Relaxed surfaces of Ga4Co2O9 (C2/m)

Miller indices refer to the conventional cell with roughly a = 12.0 Å, b = 9.0 Å, c = 5.8 Å, beta = 103.7°. A slab's termination, or an adsorbate's site, needn't be the most stable one. Unless it was free, the lattice is the bulk crystal's, which may come from another functional.

A (100) slab (8 Co, 16 Ga and 36 O atoms), relaxed in r2SCAN+U:
60
Lattice="5.7477 0 0 0 8.9635 0 0 0 23.902" pbc="T T F"
O 0.206 2.959 7.044
O 2.672 2.958 7.034
O 0.206 6.004 7.044
O 2.672 6.005 7.034
O 0.217 0 7.104
O 2.663 0 7.087
Co 1.44 1.481 7.246
Co 1.44 7.483 7.246
Ga 1.441 4.482 7.291
Ga 4.31 2.959 7.911
Ga 4.31 6.005 7.911
Ga 4.307 0 7.984
O 4.322 1.503 9.028
O 4.291 4.482 8.951
O 4.322 7.461 9.028
O 1.468 1.502 9.078
O 1.468 7.461 9.078
O 1.437 4.482 9.191
Ga 1.372 0 10.101
Ga 1.393 2.957 10.179
Ga 1.393 6.006 10.179
Co 4.302 1.481 10.928
Ga 4.388 4.482 10.858
Co 4.302 7.483 10.928
O 3.026 0 11.026
O 5.532 0 11.043
O 5.543 2.935 11.049
O 5.543 6.029 11.049
O 3.028 2.96 11.071
O 3.028 6.003 11.071
O 4.147 1.521 12.831
O 4.147 7.442 12.831
O 1.633 1.547 12.853
O 1.644 4.482 12.859
O 4.15 4.482 12.876
O 1.633 7.416 12.853
Ga 2.788 0 13.044
Co 2.874 3.001 12.974
Co 2.874 5.962 12.974
Ga 0.035 1.524 13.723
Ga 0.035 7.439 13.723
Ga 0.056 4.482 13.801
O 5.739 0 14.711
O 5.708 2.98 14.824
O 5.708 5.984 14.824
O 2.854 2.979 14.874
O 2.854 5.984 14.874
O 2.885 0 14.951
Ga 2.869 4.482 15.918
Ga 2.866 1.523 15.991
Ga 2.866 7.441 15.991
Ga 5.735 0 16.611
Co 5.736 3.001 16.656
Co 5.736 5.963 16.656
O 1.211 4.482 16.798
O 4.513 4.482 16.815
O 1.222 1.523 16.858
O 4.503 1.524 16.868
O 1.222 7.441 16.858
O 4.503 7.44 16.868

A (021) slab (12 Co, 24 Ga and 54 O atoms), relaxed in r2SCAN+U with the first 35 atoms held:
90
Lattice="8.5254 0 0 2.011 10.0733 0 0 0 24.3275" pbc="T T F"
O 6.155 7.853 10.249
Ga 3.123 3.678 10.328
Ga 7.637 4.975 10.505
O 4.619 0.757 10.61
O 7.312 0.788 10.596
O 1.672 0.568 10.7
Ga 0.415 2.007 10.92
Co 5.961 2.072 11.005
O 4.663 3.433 11.269
O 1.715 3.339 11.441
O 7.455 3.285 11.365
Ga 9.139 9.199 11.437
Ga 3.198 0.409 11.703
O 2.095 6.268 11.698
O 4.882 6.322 11.775
O 7.674 6.174 11.871
Co 6.376 7.536 12.135
Ga 3.396 7.601 12.219
O 2.139 9.039 12.44
O 5.024 8.82 12.544
O 7.718 8.85 12.53
Ga 4.699 4.632 12.635
Ga 9.214 5.929 12.812
O 6.181 1.754 12.89
O 3.193 1.647 13.039
O 0.388 1.823 12.971
Co 1.909 3.017 13.324
Co 7.515 3.077 13.311
O 6.231 4.448 13.596
O 3.243 4.34 13.744
O 9.036 4.271 13.663
Ga 0.21 0.165 13.823
Ga 4.725 1.462 14
O 3.718 7.317 14.105
O 6.411 7.348 14.091
O 4.759 4.325 6.965
O 1.876 4.696 7.104
O 7.934 4.196 7.384
Ga 3.558 5.52 7.594
O 7.782 7.344 7.631
Co 8.978 5.783 7.651
Ga 6.191 4.093 8
O 1.837 7.001 7.968
Ga 1.156 3.349 8.095
O 4.733 6.991 8.057
O 7.921 10.049 8.186
Ga 9.139 8.506 8.263
O 5.218 9.709 8.318
O 2.004 9.808 8.266
Ga 6.24 8.067 8.373
Co 7.273 1.064 8.747
Ga 4.304 1.124 8.794
O 2.934 2.573 8.821
O 5.91 2.364 9.009
O 8.7 2.234 9.084
Ga 3.568 9.481 9.221
O 9.194 5.22 9.42
O 6.164 5.223 9.486
O 3.342 5.354 9.531
Co 4.827 6.549 9.897
Co 1.959 6.628 9.855
O 9.204 7.999 10.067
O 3.423 7.834 10.188
O 9.228 7.087 14.227
Ga 7.998 8.538 14.371
Co 5.052 8.627 14.422
O 6.537 9.835 14.831
O 3.732 9.945 14.773
O 9.242 10 14.886
Ga 6.283 5.667 15.045
O 7.69 2.773 15.181
O 2.002 2.711 15.308
O 4.868 2.63 15.431
Co 3.43 4.02 15.55
Ga 9.061 3.984 15.585
O 4.634 5.441 15.945
Ga 3.658 7.098 15.967
Ga 6.473 1.889 16.135
O 1.964 5.111 16.134
O 7.839 5.391 16.072
Ga 9.262 6.685 16.066
O 5.152 8.207 16.244
Ga 1.798 0.883 16.329
O 8.075 8.223 16.351
O 2.104 7.832 16.675
Co 6.503 9.506 16.67
Co 9.493 9.472 16.654
O 8.625 0.838 16.996
O 6.039 0.491 17.153
O 3.329 0.666 17.23

A (20-1) slab (12 Co, 24 Ga and 54 O atoms), relaxed in r2SCAN+U:
90
Lattice="8.5254 0 0 -3.8133 7.625 0 0 0 26.8003" pbc="T T F"
O 0.266 5.104 7.009
O -1.243 2.49 7.127
O 1.929 7.623 7.127
Ga -1.203 4.225 7.594
Ga 0.395 6.811 7.594
Ga 5.737 1.723 7.665
O 1.46 2.509 7.742
O 3.121 5.197 7.742
O 8.382 0.088 7.787
O 2.724 0.146 7.874
O 4.217 2.663 7.904
O 5.8 5.123 7.874
Ga 1.562 4.303 8.329
Co -0.095 1.806 8.547
Co 3.054 6.903 8.547
Ga -2.573 6.858 8.678
Co 2.772 1.806 8.845
Co 4.336 4.338 8.845
O -0.204 3.657 9.286
O 1.351 6.172 9.286
O 6.75 1.097 9.358
O 1.204 1.082 9.783
O 2.789 3.545 9.786
O 4.283 6.065 9.783
O 4.038 1.014 10.059
O 5.612 3.56 10.059
O -1.359 6.108 10.068
Ga 5.558 1.834 10.593
Ga -1.358 4.349 10.562
Ga 0.215 6.894 10.562
Ga 1.133 1.105 11.619
Ga 4.231 6.117 11.619
Ga 2.69 3.606 11.654
O -2.805 7.002 12.234
O 2.638 1.894 12.289
O -0.324 2.012 12.3
O 4.198 4.419 12.289
O 1.2 4.527 12.301
O 2.768 7.015 12.3
O -1.514 4.413 12.426
O 0.087 7.005 12.426
O 5.43 1.913 12.457
Ga 6.942 0.978 13.372
Co 3.95 1.089 13.411
Co -0.103 3.594 13.39
Co 5.505 3.605 13.411
Co 1.452 6.109 13.39
Ga -1.54 6.22 13.429
O -0.028 5.286 14.343
O 5.315 0.193 14.375
O 6.917 2.785 14.375
O 2.634 0.183 14.5
O 4.202 2.672 14.499
O 1.204 2.78 14.512
O 5.726 5.187 14.5
O 2.764 5.305 14.512
O 8.207 0.197 14.567
Ga 2.712 3.593 15.146
Ga 1.171 1.081 15.181
Ga 4.269 6.094 15.181
Ga 5.187 0.304 16.238
Ga 6.76 2.85 16.238
Ga -0.156 5.365 16.208
O 6.761 1.09 16.732
O -0.21 3.639 16.741
O 1.364 6.185 16.741
O 1.119 1.134 17.017
O 2.613 3.653 17.014
O 4.198 6.117 17.017
O -1.348 6.101 17.442
O 4.052 1.027 17.514
O 5.606 3.542 17.514
Co 1.066 2.861 17.955
Co 2.63 5.392 17.955
Ga 7.975 0.34 18.122
Co 2.348 0.296 18.253
Co 5.497 5.393 18.253
Ga 3.84 2.895 18.472
O -0.398 2.076 18.926
O 1.185 4.536 18.897
O 2.678 7.053 18.926
O -2.98 7.11 19.014
O 2.282 2.002 19.058
O 3.942 4.689 19.058
Ga -0.335 5.475 19.135
Ga 5.007 0.387 19.207
Ga 6.605 2.974 19.207
O -1.88 4.709 19.673
O -0.34 7.2 19.673
O 5.136 2.095 19.791

A (11-1) slab (12 Co, 24 Ga and 54 O atoms), relaxed in r2SCAN+U:
90
Lattice="7.4875 0 0 1.026 8.4634 0 0 0 29.3625" pbc="T T F"
O 5.719 3.135 7.741
O 5.352 0.407 8.165
Ga 4.838 4.748 8.241
O 6.172 6.07 8.172
Co 4.361 1.953 8.433
O 3.579 6.231 8.442
O 3.302 3.634 8.538
Ga 4.994 7.578 8.525
O 2.966 0.767 8.678
Ga 6.883 3.011 9.125
Ga 2.403 5.083 9.313
O 7.618 1.383 9.372
O 0.603 4.396 9.649
O 8.246 7.079 9.724
Co 6.178 0.237 9.905
Ga 1.809 1.158 10.031
Co 6.853 5.893 9.965
O 5.13 1.875 10.116
O 5.534 4.529 10.078
O 5.784 7.464 10.322
O 3.014 8.088 11.055
O 2.151 2.532 11.246
O 2.474 5.244 11.229
Ga 5.209 3.29 11.352
Ga 1.478 7.051 11.544
Co 1.025 4.076 11.558
O 6.723 0.05 11.756
O 7.478 5.682 11.814
Ga 4.653 7.772 11.765
O 6.973 2.967 11.874
O 4.726 6.175 12.643
O 4.016 0.709 12.882
Ga 7.043 1.433 12.864
O 4.225 3.496 12.873
Ga 2.735 2.148 13.039
Co 3.216 5.13 13.092
O 1.728 3.949 13.342
Ga 6.406 6.005 13.334
O 2.08 6.635 13.349
O 1.229 1.118 13.554
O 6.465 4.451 14.286
O 6.009 1.707 14.41
O 6.815 7.422 14.454
Ga 2.409 8.017 14.485
Co 4.592 0.458 14.684
Co 4.971 3.345 14.678
Ga 0.694 4.249 14.878
O 3.775 4.843 14.908
O 3.555 2.095 14.952
O 4.125 7.815 15.076
O 0.847 2.684 15.809
O 1.022 5.631 16.013
Ga 4.184 6.261 16.028
O 1.374 8.317 16.02
Ga 6.829 1.654 16.323
Co 7.374 7.136 16.271
O 5.339 0.306 16.49
Ga 2.521 2.37 16.498
O 5.548 3.093 16.481
O 5.864 6.09 16.72
O 2.591 0.835 17.489
O 3.112 6.584 17.548
O 2.841 3.753 17.607
Ga 5.936 4.494 17.598
Ga 1.624 5.215 17.819
Co 2.078 8.19 17.804
Ga 4.355 0.513 18.011
O 7.413 1.271 18.117
O 8.116 7.022 18.134
O 7.576 4.178 18.307
O 4.806 4.801 19.041
O 4.434 1.927 19.246
Ga 7.755 2.644 19.331
O 5.056 7.737 19.284
Co 3.737 6.373 19.397
Co 3.385 3.565 19.457
O 2.344 5.187 19.638
O 2.499 7.869 19.713
O 1.946 2.42 19.991
Ga 8.187 7.182 20.049
Ga 2.681 0.791 20.238
O 6.598 3.035 20.685
O 6.262 0.168 20.825
Ga 5.596 4.688 20.838
Co 5.203 1.849 20.929
O 7.011 6.035 20.921
Ga 5.752 7.517 21.121
O 4.211 3.395 21.197
O 4.418 6.196 21.191
O 3.845 0.667 21.622

A (131) slab (20 Co, 40 Ga and 90 O atoms), relaxed in r2SCAN+U:
150
Lattice="8.5254 0 0 -3.6022 14.0286 0 0 0 25.5888" pbc="T T F"
O -0.817 8.093 6.811
O 2.798 3.225 7.103
O 5.929 3.495 7.057
O 4.704 8.518 7.115
O 3.987 13.798 7.12
O 0.126 3.333 7.247
O 0.819 13.183 7.227
O 2.31 7.926 7.319
O -1.704 12.688 7.305
Ga -0.14 1.53 7.609
Ga 3.994 6.903 7.727
Ga -2.103 8.947 7.723
Ga 0.068 11.594 7.736
Co 1.625 4.343 7.845
Ga 0.555 7.564 7.831
Co 3.277 9.484 7.849
Ga 4.396 3.121 7.901
Ga 7.187 4.493 7.887
Co 2.952 0.066 7.952
Co 5.874 0.206 8.001
Ga 5.079 12.51 7.965
O 1.826 10.779 8.172
O 0.245 5.709 8.335
O 5.741 6.178 8.256
O 3.042 5.519 8.404
O 4.649 10.712 8.386
O 1.478 1.154 8.451
O 4.364 1.208 8.55
O -1.022 10.368 8.454
O 6.991 1.434 8.854
O 0.493 8.425 9.513
O 3.505 8.656 9.498
O 6.217 8.628 9.633
O -0.483 13.222 9.583
O 4.532 3.676 9.69
O 1.616 3.915 9.654
O 7.435 4.061 9.707
O 4.993 13.218 9.706
O 2.255 13.378 9.655
Ga 2.042 11.454 9.862
Ga 1.484 2.091 10.025
Ga 6.032 6.745 9.968
Ga 3.336 5.018 10.241
Co -0.766 9.679 10.201
Co 4.841 9.85 10.206
Co 0.314 5.138 10.304
Co 7.296 0.421 10.408
Ga 4.338 0.485 10.454
Ga 1.969 8.042 10.47
Ga -2.013 12.704 10.539
Ga 6.057 3.296 10.6
O 3.535 11.069 10.834
O 1.864 6.195 10.912
O -0.945 6.416 10.863
O -2.156 10.868 10.854
O 0.599 10.86 10.881
O 2.993 1.719 11.011
O 4.645 6.203 11.045
O 5.923 1.511 11.137
O 0.087 1.593 11.095
O 5.015 9.03 11.936
O -0.706 9.034 12.034
O 0.541 4.39 12.071
O 2.093 8.878 12.077
O 6.084 4.157 12.221
O 3.284 4.369 12.18
O -1.928 13.503 12.187
O 1.022 13.7 12.175
O 3.716 13.725 12.219
Ga -0.916 7.193 12.507
Ga 3.525 11.89 12.46
Ga 3.096 2.568 12.644
Co 0.779 10.127 12.652
Ga 0.404 0.793 12.817
Co 4.825 5.432 12.803
Co 1.898 5.533 12.786
Ga -2.207 10.173 12.771
Co 5.944 0.839 12.937
Ga 3.628 8.398 12.944
Ga -0.886 3.772 13.082
Ga -0.404 13.104 13.128
O 3.439 6.596 13.409
O 0.639 6.808 13.368
O -0.596 11.269 13.37
O 2.099 11.294 13.414
O 5.049 11.491 13.402
O 4.631 2.088 13.512
O 6.182 6.576 13.518
O 7.429 1.932 13.555
O 1.708 1.936 13.653
O 2.078 4.763 14.544
O -1.889 9.373 14.494
O 0.8 9.455 14.452
O 3.731 9.246 14.577
O 0.353 0.097 14.735
O 6.124 0.105 14.708
O -0.858 4.549 14.726
O 4.859 4.771 14.676
O -0.414 13.926 14.755
Ga 0.666 7.67 14.989
Ga 5.134 12.29 15.049
Ga 4.754 2.924 15.119
Ga 2.385 10.481 15.135
Co -0.573 10.545 15.181
Co 6.409 5.828 15.285
Ga 3.387 5.948 15.348
Co 1.882 1.116 15.383
Co 7.489 1.287 15.388
Ga 0.691 4.221 15.621
Ga 5.239 8.875 15.563
Ga 1.079 13.54 15.727
O -0.711 6.905 15.882
O 5.107 7.051 15.934
O 2.192 7.29 15.898
O 0.866 11.616 15.934
O -1.872 11.777 15.883
O 0.506 2.337 15.955
O 3.604 11.773 16.006
O 3.218 2.309 16.091
O 6.23 2.541 16.076
O -0.268 9.532 16.735
O 2.359 9.757 17.039
O 7.745 0.597 17.135
O 5.245 9.811 17.137
O 2.074 0.254 17.203
O 3.681 5.447 17.185
O 0.983 4.788 17.333
O 6.479 5.256 17.253
O 4.897 0.187 17.416
Co 0.849 10.759 17.588
Co 3.772 10.9 17.637
Ga -1.958 12.484 17.624
Co 3.446 1.481 17.739
Ga -0.464 6.473 17.702
Co 5.098 6.623 17.744
Ga 2.327 7.845 17.687
Ga 6.168 3.402 17.757
Ga 0.3 2.018 17.866
Ga 2.729 4.063 17.862
Ga 3.053 13.4 17.853
Ga -1.662 9.435 17.979
O 4.413 3.04 18.269
O -1.928 7.633 18.342
O 4.824 12.306 18.284
O 2.302 11.811 18.362
O 2.02 2.447 18.474
O 0.794 7.471 18.531
O 3.925 7.741 18.486
O -0.866 11.196 18.469
O 7.541 2.872 18.778

A (021) slab (12 Co, 24 Ga and 54 O atoms), relaxed in r2SCAN+U:
90
Lattice="8.5254 0 0 2.011 10.0733 0 0 0 24.2475" pbc="T T F"
O 2.962 3.37 7.071
O 8.811 3.518 7.104
O 6.134 3.242 7.191
O 6.231 6.355 7.518
Co 1.793 4.603 7.616
Ga 7.236 4.631 7.64
Ga 4.495 3.077 7.942
O 3.158 5.937 8.029
O 8.789 5.882 7.973
Ga 8.419 2.085 8.099
Ga 7.615 7.433 8.219
O 8.97 8.765 8.204
Ga 4.671 7.03 8.305
O 3.695 8.671 8.323
O 6.383 9 8.256
Co 2.898 0.024 8.695
Co 5.755 0.062 8.717
O 1.497 1.407 8.806
O 4.339 1.324 8.92
O 7.127 1.313 9.079
Ga 2.002 8.398 9.17
O 4.589 4.063 9.531
O 7.589 4.207 9.495
O 1.709 4.278 9.462
Ga 3.3 5.429 9.885
Co 8.885 5.559 9.884
O 7.598 6.919 10.013
O 1.8 6.796 10.217
O 4.634 6.773 10.18
Ga 1.583 2.557 10.252
Ga 6.105 3.97 10.521
O 5.035 9.901 10.505
O 2.053 9.642 10.558
O 7.795 9.88 10.559
Co 7.312 0.961 10.938
Ga 4.337 1.156 11.013
O 8.675 2.221 11.341
O 3.064 2.539 11.301
O 5.961 2.281 11.363
Ga 7.555 8.114 11.353
Ga 3.582 9.416 11.517
O 9.121 5.243 11.773
O 6.16 5.158 11.893
O 3.289 5.332 11.856
Co 4.852 6.518 12.092
Co 1.871 6.603 12.156
O 3.434 7.788 12.391
O 9.088 7.963 12.354
O 6.128 7.877 12.475
Ga 3.141 3.705 12.731
O 1.648 0.508 12.946
O 4.563 0.826 12.907
O 7.276 0.767 12.884
Ga 7.694 5.006 12.894
Ga 8.9 1.891 13.235
Co 5.926 2.086 13.309
O 1.688 3.22 13.743
O 7.454 3.241 13.689
O 4.67 3.478 13.69
Ga 9.144 9.15 13.727
Ga 3.129 0.49 13.996
O 4.923 6.325 14.031
O 2.089 6.348 14.067
O 7.65 6.201 14.235
Co 6.363 7.562 14.363
Ga 3.424 7.692 14.362
O 2.134 9.057 14.717
O 5.014 8.843 14.785
O 7.66 8.913 14.752
Ga 4.721 4.722 15.078
O 6.11 1.734 15.169
O 0.373 1.724 15.328
O 3.215 1.641 15.442
Co 7.482 2.985 15.531
Co 1.814 3.023 15.552
O 3.028 4.45 15.924
Ga 2.052 6.09 15.943
O 8.865 4.121 15.992
O 6.278 4.356 16.044
Ga 7.633 5.687 16.029
Ga 4.818 0.962 16.148
O 3.565 7.184 16.219
O 6.459 7.238 16.274
Ga 2.228 10.044 16.306
Co 4.93 8.518 16.632
Ga 8.012 8.49 16.607
O 9.017 6.766 16.73
O 6.438 9.602 17.143
O 9.115 9.879 17.056
O 3.761 9.75 17.177

A (001) slab (8 Co, 16 Ga and 36 O atoms), relaxed in r2SCAN+U:
60
Lattice="7.4875 0 0 -2.1223 7.1805 0 0 0 24.5289" pbc="T T F"
O 6.317 0.875 7.096
O 0.665 3.248 7.175
O 2.439 5.622 7.175
O 3.575 2.923 7.795
Co -0.57 4.232 7.835
Co 1.145 6.527 7.835
O 1.73 0.517 7.86
O 5.359 5.375 7.86
Ga 5.079 1.8 7.954
Ga 7.466 0.016 8.203
Ga 1.83 2.316 8.207
Ga 3.663 4.769 8.207
O 4.219 0.449 8.933
O 6.131 3.007 8.933
O 0.449 5.259 8.94
O 1.437 2.592 10.036
O 3.287 5.068 10.036
O 7.1 0.29 10.086
Ga 3.938 0.733 10.702
Ga 5.778 3.196 10.702
Ga 0.013 5.585 10.692
O 2.237 0.177 10.936
O 4.105 2.527 10.908
O 5.829 4.985 10.936
Ga 2.576 3.67 11.127
Co 0.763 1.271 11.278
Co 4.363 6.088 11.278
O -0.632 2.387 11.951
O 1.129 4.751 11.953
O 2.897 7.11 11.951
O 1.798 2.336 12.578
O 3.634 4.794 12.578
O -2.085 7.153 12.576
Co 0.403 3.452 13.251
Co 2.169 5.815 13.251
Ga 6.078 1.053 13.402
O 4.549 2.196 13.621
O -1.07 4.546 13.593
O 0.702 6.918 13.593
Ga 2.876 1.527 13.827
Ga 4.716 3.99 13.827
Ga -0.969 6.319 13.837
O 1.554 4.433 14.443
O -0.271 2.131 14.493
O 3.245 6.836 14.493
O 2.523 1.716 15.596
O 4.435 4.274 15.596
O -1.405 6.644 15.589
Ga -0.664 2.407 16.321
Ga 1.188 4.707 16.326
Ga 2.869 7.135 16.321
Ga 3.575 2.923 16.575
Co 1.736 0.491 16.694
O 5.079 1.8 16.734
O -0.564 4.206 16.669
Co 5.387 5.377 16.694
O 1.172 6.529 16.669
O 0.501 1.475 17.354
O 2.337 3.848 17.433
O 4.093 6.282 17.354

A (13-1) slab (16 Co, 32 Ga and 72 O atoms), relaxed in r2SCAN+U:
120
Lattice="10.2721 0 0 4.5879 11.0933 0 0 0 24.0121" pbc="T T F"
O 3.426 1.311 7.166
O 11.431 5.585 7.243
O 13.464 8.643 7.241
O 6.148 9.318 7.19
O 6.42 1.927 7.251
O 8.417 5.04 7.253
Co 7.303 3.589 7.404
Co 12.32 7.216 7.436
Ga 6.941 10.933 7.444
Ga 5.172 0.604 7.905
Ga 10.13 4.348 7.917
O 8.774 2.731 7.976
Ga 4.867 8.015 7.979
O 3.481 6.374 8.114
O 6.394 6.904 8.116
O 8.54 10.058 8.116
O 11.349 10.583 8.103
Ga 7.838 1.025 8.18
O 1.362 3.154 8.183
Ga 7.557 8.369 8.222
Ga 2.501 4.638 8.255
O 4.032 3.613 8.546
O 9.396 0.029 8.558
O 9.031 7.298 8.586
Co 2.946 2.081 8.92
Co 7.908 5.804 8.941
Ga 12.854 9.568 8.904
O 6.889 4.214 9.065
O 11.868 7.851 9.099
O 1.954 0.485 9.189
O 4.416 1.092 9.617
O 9.335 4.795 9.657
O 4.108 8.446 9.706
Ga 5.153 4.292 9.832
Ga 10.499 0.58 9.931
Co 3.111 6.835 9.929
Ga 10.112 7.983 9.897
Co 8.097 10.529 9.939
O 7.375 1.551 9.963
Ga 8.446 3.078 10.004
O 12.334 5.294 9.977
O 7.067 8.98 9.954
O 10.009 2.195 10.649
O 4.617 5.895 10.554
O 9.62 9.636 10.601
O 2.704 2.544 10.754
O 7.627 6.218 10.81
O 12.629 9.905 10.812
O 5.446 3.233 11.306
O 10.323 6.874 11.333
O 5.009 10.54 11.347
Ga 7.376 0.405 11.399
Ga 2.02 4.117 11.351
Ga 7.005 7.862 11.383
Co 9.181 5.374 11.526
Ga 4.249 1.759 11.564
Co 3.893 9.033 11.556
O 13.157 7.398 11.745
O 8.234 3.711 11.806
O 7.853 11.071 11.751
O 10.641 4.224 12.206
O 5.719 0.537 12.267
O 5.338 7.957 12.262
Ga 4.354 6.176 12.448
Co 9.694 2.561 12.486
Co 9.298 9.995 12.456
Ga 1.598 0.073 12.629
Ga 11.5 7.53 12.613
O 8.552 1.061 12.679
Ga 6.583 3.818 12.661
O 3.157 4.702 12.706
O 8.182 8.488 12.665
O 0.976 1.717 13.202
O 10.834 9.123 13.2
O 5.899 5.391 13.258
O 8.866 5.74 13.363
O 13.843 9.392 13.411
O 3.986 2.04 13.458
O 6.541 2.641 14.036
Ga 10.429 4.857 14.008
O 11.5 6.384 14.049
Co 5.492 1.1 14.083
Ga 8.376 7.355 14.082
Co 5.094 8.499 14.073
O 6.124 10.048 14.058
Ga 13.351 11.045 14.115
Ga 3.451 3.643 14.18
O 9.083 10.582 14.306
O 9.54 3.14 14.355
O 4.187 6.843 14.395
O 6.649 7.45 14.823
O 7.007 0.084 14.913
O 1.714 3.72 14.947
Co 10.967 2.131 15.071
Co 5.657 5.853 15.092
Ga 10.609 9.46 15.108
O 9.844 0.637 15.426
O 4.571 4.322 15.466
O 9.479 7.905 15.455
Ga 6.102 3.297 15.757
O 7.241 4.781 15.829
Ga 11.038 6.91 15.832
Ga 5.634 10.659 15.79
O 2.209 1.03 15.896
O 5.122 1.561 15.899
O 12.114 8.445 15.909
O 4.65 8.97 15.896
O 10.102 5.204 16.036
Ga 8.324 11.013 16.033
Ga 8.745 3.587 16.095
Ga 3.431 7.331 16.107
Co 6.555 0.719 16.576
Co 11.572 4.346 16.608
Ga 6.25 8.095 16.569
O 7.444 2.349 16.769
O 10.458 2.894 16.759
O 12.455 6.008 16.761
O 5.177 6.624 16.846
O 7.043 9.71 16.822
O 9.999 10.385 16.772

A (011) slab (20 Co, 40 Ga and 90 O atoms), relaxed in r2SCAN+U:
150
Lattice="10.648 0 0 1.5418 11.8967 0 0 0 26.8969" pbc="T T F"
O 8.147 9.404 6.76
O 6.23 7.645 7.285
Co 7.995 7.749 7.478
O 8.256 5.79 7.749
O 3.672 11.739 7.723
O 10.139 7.795 7.835
O 1.583 9.883 8.129
Ga 8.687 10.196 8.195
O 1.254 5.992 8.379
Ga 9.991 6.021 8.381
Ga 1.27 8.003 8.449
Co 3.469 10.009 8.383
O 7.705 2.762 8.528
O 7.546 11.746 8.523
O 5.343 9.851 8.598
Ga 1.142 0.807 8.756
O 3.372 8.165 8.788
Ga 7.194 4.876 8.895
Co 5.649 8.049 8.938
O 10.206 4.043 9.045
O 10.031 0.689 9.12
Ga 6.596 1.443 9.141
O 5.74 5.968 9.225
O 7.597 8.392 9.218
Ga 1.559 4.422 9.291
Ga 9.277 2.342 9.478
O 3.409 4.122 9.468
O 9.798 10.395 9.582
O 1.647 2.385 9.661
Ga 6.213 11.027 9.668
Co 11.673 10.467 9.826
Co 3.509 2.37 10.062
O 2.955 10.504 10.124
O 5.394 2.464 10.172
O 9.705 6.376 10.232
O 3.518 0.474 10.252
Ga 4.473 5.365 10.363
O 1.138 8.672 10.353
O 7.843 4.452 10.572
Ga 8.527 7.668 10.712
Ga 3.164 8.418 10.71
O 7.531 0.923 10.763
Co 9.697 4.61 10.836
O 5.053 8.562 10.837
O 3.109 6.504 10.948
O 0.973 4.547 11.13
O 7.182 10.667 11.24
O 9.8 2.763 11.256
Ga 9.114 10.904 11.312
Ga 3.911 11.547 11.424
Co 1.055 2.676 11.556
Ga 6.357 1.981 11.727
O 11.113 10.757 11.706
O 1.013 0.809 11.839
O 2.946 2.783 11.78
O 7.252 6.859 11.788
O 5.309 4.879 11.943
O 9.28 8.936 11.922
Ga 1.867 5.865 12.099
Co 7.202 4.998 12.244
Co 11.213 8.908 12.197
Ga 5.978 8.064 12.309
O 2.5 8.982 12.466
O 9.12 4.935 12.63
O 11.223 7.051 12.569
O 5.151 1.033 12.703
O 7.235 3.157 12.819
O 4.76 10.917 12.91
Ga 11.984 11.869 12.929
Co 6.667 11.075 13.079
Ga 9.225 2.997 13.229
Ga 3.846 2.15 13.264
O 0.496 3.108 13.302
O 8.592 11.061 13.334
O 9.092 1.106 13.438
O 4.76 7.287 13.459
O 2.708 5.285 13.595
Ga 10.006 6.243 13.633
O 6.801 9.229 13.562
Ga 4.627 5.396 13.668
Co 8.726 9.215 13.818
Ga 3.409 8.421 13.968
O 10.633 9.372 13.987
O 6.616 5.236 14.078
O 8.701 7.36 14.193
O 2.628 1.342 14.327
O 4.731 3.458 14.267
O 2.245 11.308 14.431
Ga 7.873 0.329 14.588
Co 6.649 3.395 14.653
Co 4.18 11.381 14.699
Ga 1.336 2.528 14.798
O 8.542 3.514 14.954
O 6.113 11.354 14.975
O 6.599 1.534 15.109
O 10.905 5.61 15.117
O 2.19 7.584 15.058
Ga 7.494 6.412 15.17
O 4.28 9.533 15.191
Co 2.149 5.717 15.341
Ga 11.482 8.742 15.473
O 4.052 5.63 15.641
Ga 6.279 9.386 15.585
O 8.211 9.623 15.657
O 2.23 3.846 15.767
O 10.742 1.889 15.949
Co 4.154 3.783 16.061
O 6.32 7.47 16.134
O 10.34 11.728 16.06
Ga 5.324 0.725 16.185
Ga 1.581 11.872 16.187
O 6.008 3.941 16.325
Ga 9.378 3.028 16.534
O 3.607 11.618 16.544
O 10.333 7.919 16.645
O 4.146 2.017 16.665
O 8.458 5.929 16.725
Co 10.342 6.023 16.835
O 1.79 9.786 16.772
Co 3.72 9.823 17.071
O 1.557 6.008 17.236
Ga 9.18 9.263 17.229
O 5.595 9.895 17.315
O 10.442 4.271 17.429
Ga 4.574 6.051 17.419
Ga 1.644 3.971 17.606
O 6.254 0.002 17.679
O 8.111 2.425 17.671
Ga 7.255 6.95 17.756
O 3.82 7.704 17.777
O 3.645 4.35 17.852
Co 8.203 0.344 17.959
Ga 6.657 3.518 18.002
O 10.48 0.228 18.109
Ga 2.062 7.586 18.141
O 10.05 10.438 18.298
Ga 1.933 0.39 18.448
O 6.146 5.631 18.369
O 7.847 8.543 18.374
O 1.949 2.401 18.518
Ga 3.861 2.372 18.515
Co 11.924 10.281 18.513
Ga 6.706 10.093 18.702
O 3.162 10.406 18.768
O 3.713 0.598 19.062
O 5.595 2.603 19.148
O 11.721 8.55 19.174
Co 5.856 0.644 19.419
O 7.621 0.748 19.612
O 7.246 10.885 20.136
